Tetragonal Rb2CdPbTe4 from first principles

This crystal was built from Cs2CdGeTe4 (I-42m; itself a constructed crystal) by replacing Cs by Rb, then replacing Ge by Pb, then rearranging the Pb and Cd atoms into a pattern of space group P42/mcm.

VASP relaxed the cell in r2SCAN, with PBE PAW potentials (Rb_sv, Cd, Te, Pb_d), a 450 eV cutoff, Gaussian smearing of 0.02 eV. A copy was also relaxed with PBEsol (VASP) and the machine-learned potential PET-OMat-S.

Computing times, on virtual CPUs of a shared Intel Xeon server
Method | k-points | One run
r2SCAN (VASP) | 4×3×3 | not given
r2SCAN (GPAW) | 4×3×3 | 18 min on 8 CPUs
PBEsol (VASP) | 4×3×3 | not given
MS-B86bl (VASP) | 4×3×3 | not given
HSE06 (VASP) | 2×2×2 | not given
sX-LDA (VASP) | 2×2×2 | not given
PET-OMat-S | n/a | under 1 s on 1 CPU
One run is the wall time to compute the 16-atom cell from scratch, at fixed geometry with those k-points, plus any analysis of its bands, orbitals and charges, which differs between methods.

A machine-learned potential finds that this structure, once disturbed, distorts and gains at least 65 meV per atom.

Formation energy (eV/atom): r2SCAN gives −0.691, PBEsol gives −0.507, PET-OMat-S gives −0.538
Volume per atom (Å³): r2SCAN gives 36.75, PBEsol gives 34.49, PET-OMat-S gives 37.78

It has no band gap in r2SCAN. mBJ in the program VASP has no result, as it failed a test of convergence.

At 0 K, PET-OMat-S finds a vibration that is very soft or unstable. In r2SCAN another ordering, of space group I-42m, lies 47 meV/atom lower.

The crystal is tetragonal, P42/mcm (No. 132), with a = 8.917 Å, c = 7.396 Å. Its sites are Pb 2b (0, 0, 1/4); Cd 2d (1/2, 1/2, 1/4); Te 4j (0.182, 0.818, 0), 4i (0.323, 0.323, 0); Rb 4e (0, 1/2, 1/4). Cd has 4 Te at 2.90 Å.